Relaxed structures: R-3m RbLaO2(0001) on P63/mmc WS2(0001)

6 cells of RbLaO2(0001) on 8 of WS2(0001), with [1-100] along [11-20]; the film is strained by −1.7% and −1.7% in the plane and +1.3% along its normal. The learned potential PET-MAD placed the film on the substrate, for up to three pairs of terminations. DFT then relaxed up to 6 Å on each side of the interface, with the rest of the substrate held and the rest of the film rigid, and the same atoms of each slab alone.

The interface (18 La, 36 O, 18 Rb, 64 S and 32 W atoms), relaxed in r2SCAN+rVV10:
168
Lattice="6.3348 0 0 0 10.9722 0 0 0 57.6" pbc="T T F"
S 1.585 0.913 6.826
S 4.752 0.913 6.826
S 0.001 3.656 6.826
S 3.169 3.656 6.826
S 1.585 6.399 6.826
S 4.752 6.399 6.826
S 0.001 9.143 6.826
S 3.169 9.143 6.826
W -0.001 1.827 8.387
W 3.167 1.827 8.387
W 1.583 4.57 8.387
W 4.751 4.57 8.387
W -0.001 7.314 8.387
W 3.167 7.314 8.387
W 1.583 10.056 8.387
W 4.751 10.056 8.387
S 1.584 0.914 9.95
S 4.751 0.914 9.95
S 0 3.657 9.95
S 3.167 3.657 9.95
S 1.584 6.4 9.95
S 4.751 6.4 9.95
S 0 9.143 9.95
S 3.167 9.143 9.95
S 0 1.829 13.002
S 3.167 1.829 13.002
S 1.584 4.572 13.002
S 4.751 4.572 13.002
S 0 7.315 13.002
S 3.167 7.315 13.002
S 1.584 10.058 13.002
S 4.751 10.058 13.002
W 1.584 0.914 14.564
W 4.751 0.914 14.564
W 0 3.657 14.564
W 3.167 3.657 14.564
W 1.584 6.4 14.564
W 4.751 6.4 14.564
W 0 9.143 14.564
W 3.167 9.143 14.564
S 0 1.829 16.126
S 3.167 1.829 16.126
S 1.584 4.572 16.126
S 4.751 4.572 16.126
S 0 7.315 16.126
S 3.167 7.315 16.126
S 1.584 10.058 16.126
S 4.751 10.058 16.126
S 1.584 0.914 19.212
S 4.751 0.914 19.212
S 0 3.657 19.212
S 3.167 3.657 19.212
S 1.584 6.4 19.212
S 4.751 6.4 19.212
S 0 9.143 19.212
S 3.167 9.143 19.212
W 0 1.829 20.774
W 3.167 1.829 20.774
W 1.584 4.572 20.774
W 4.751 4.572 20.774
W 0 7.315 20.774
W 3.167 7.315 20.774
W 1.584 10.058 20.774
W 4.751 10.058 20.774
S 1.584 0.914 22.336
S 4.751 0.914 22.336
S 0 3.657 22.336
S 3.167 3.657 22.336
S 1.584 6.4 22.336
S 4.751 6.4 22.336
S 0 9.143 22.336
S 3.167 9.143 22.336
S 3.165 1.824 25.387
S 6.331 1.827 25.39
S 1.588 4.575 25.383
S 4.75 4.579 25.381
S 3.167 7.325 25.393
S 6.331 7.321 25.396
S 1.583 10.057 25.402
S 4.749 10.055 25.4
W 3.174 3.654 26.948
W 6.331 3.665 26.944
W 1.583 0.919 26.959
W 4.743 0.913 26.959
W 1.587 6.404 26.953
W 4.744 6.4 26.957
W 3.168 9.144 26.971
W 6.332 9.146 26.968
S 3.164 1.835 28.526
S 6.325 1.843 28.505
S 1.593 4.568 28.499
S 4.751 4.571 28.52
S 3.164 7.312 28.532
S 6.331 7.304 28.518
S 1.583 10.066 28.531
S 4.752 10.063 28.538
Rb 0.792 1.168 31.677
Rb 0.587 4.856 31.677
Rb 0.697 8.514 31.664
O 1.812 3.018 33.444
O 1.801 6.672 33.442
O 1.83 10.325 33.452
O 5.212 1.186 33.619
O 5.204 8.495 33.628
O 5.184 4.846 33.653
La 3.021 1.186 34.577
La 3.002 4.844 34.559
La 3.014 8.498 34.564
La 6.162 3.011 34.838
La 6.16 6.674 34.849
La 6.167 10.329 34.83
O 3.982 3.008 35.892
O 3.978 6.675 35.895
O 3.99 10.331 35.888
O 0.954 1.183 35.987
O 0.947 4.841 35.993
O 0.951 8.504 35.991
Rb 5.116 1.185 37.986
Rb 1.949 3.014 37.986
Rb 5.116 4.843 37.986
Rb 1.949 6.671 37.986
Rb 5.116 8.5 37.986
Rb 1.949 10.329 37.986
O 3.004 1.186 40.051
O 6.172 3.015 40.051
O 3.004 4.843 40.051
O 6.172 6.672 40.051
O 3.004 8.501 40.051
O 6.172 10.329 40.051
La 0.893 1.185 41.273
La 4.06 3.014 41.273
La 0.893 4.843 41.273
La 4.06 6.671 41.273
La 0.893 8.5 41.273
La 4.06 10.329 41.273
O 5.116 1.185 42.495
O 1.948 3.014 42.495
O 5.116 4.843 42.495
O 1.948 6.671 42.495
O 5.116 8.5 42.495
O 1.948 10.329 42.495
Rb 3.005 1.185 44.56
Rb 6.172 3.014 44.56
Rb 3.005 4.843 44.56
Rb 6.172 6.671 44.56
Rb 3.005 8.5 44.56
Rb 6.172 10.329 44.56
O 0.843 1.181 46.536
O 0.843 4.839 46.536
O 0.843 8.496 46.536
O 4.132 3.008 46.624
O 4.132 6.666 46.624
O 4.132 10.323 46.624
La 1.96 3.009 47.704
La 1.96 6.667 47.704
La 1.96 10.324 47.704
La 5.11 1.181 47.954
La 5.11 4.838 47.954
La 5.11 8.496 47.954
O 2.937 1.179 48.907
O 2.937 4.837 48.907
O 2.937 8.494 48.907
O 6.294 3.01 49.095
O 6.294 6.667 49.095
O 6.294 10.324 49.095
Rb 1.107 1.184 50.884
Rb 1.107 4.842 50.884
Rb 1.107 8.499 50.884

The strained slab of R-3m RbLaO2(0001) alone (18 La, 36 O and 18 Rb atoms), relaxed in r2SCAN+rVV10:
72
Lattice="6.3348 0 0 0 10.9722 0 0 0 33.6" pbc="T T F"
Rb 0.672 1.186 7.246
Rb 0.672 4.843 7.246
Rb 0.672 8.501 7.246
O 1.801 3.015 8.918
O 1.801 6.672 8.918
O 1.801 10.329 8.918
O 5.199 1.186 9.134
O 5.199 4.843 9.134
O 5.199 8.501 9.134
La 3.014 1.186 10.094
La 3.014 4.843 10.094
La 3.014 8.501 10.094
La 6.162 3.014 10.373
La 6.162 6.672 10.373
La 6.162 10.329 10.373
O 3.977 3.014 11.397
O 3.977 6.672 11.397
O 3.977 10.329 11.397
O 0.961 1.186 11.498
O 0.961 4.843 11.498
O 0.961 8.501 11.498
Rb 5.121 1.185 13.514
Rb 1.954 3.014 13.514
Rb 5.121 4.843 13.514
Rb 1.954 6.671 13.514
Rb 5.121 8.5 13.514
Rb 1.954 10.329 13.514
O 3.009 1.186 15.58
O 6.177 3.015 15.58
O 3.009 4.843 15.58
O 6.177 6.672 15.58
O 3.009 8.501 15.58
O 6.177 10.33 15.58
La 0.898 1.185 16.802
La 4.065 3.014 16.802
La 0.898 4.843 16.802
La 4.065 6.671 16.802
La 0.898 8.5 16.802
La 4.065 10.329 16.802
O 5.121 1.185 18.023
O 1.953 3.014 18.023
O 5.121 4.843 18.023
O 1.953 6.671 18.023
O 5.121 8.5 18.023
O 1.953 10.329 18.023
Rb 3.01 1.185 20.089
Rb 6.177 3.014 20.089
Rb 3.01 4.843 20.089
Rb 6.177 6.671 20.089
Rb 3.01 8.5 20.089
Rb 6.177 10.329 20.089
O 0.848 1.181 22.064
O 0.848 4.839 22.064
O 0.848 8.496 22.064
O 4.137 3.008 22.152
O 4.137 6.666 22.152
O 4.137 10.323 22.152
La 1.965 3.009 23.233
La 1.965 6.667 23.233
La 1.965 10.324 23.233
La 5.115 1.181 23.482
La 5.115 4.839 23.482
La 5.115 8.496 23.482
O 2.942 1.179 24.435
O 2.942 4.837 24.435
O 2.942 8.494 24.435
O 6.299 3.01 24.624
O 6.299 6.667 24.624
O 6.299 10.325 24.624
Rb 1.112 1.184 26.412
Rb 1.112 4.842 26.412
Rb 1.112 8.499 26.412
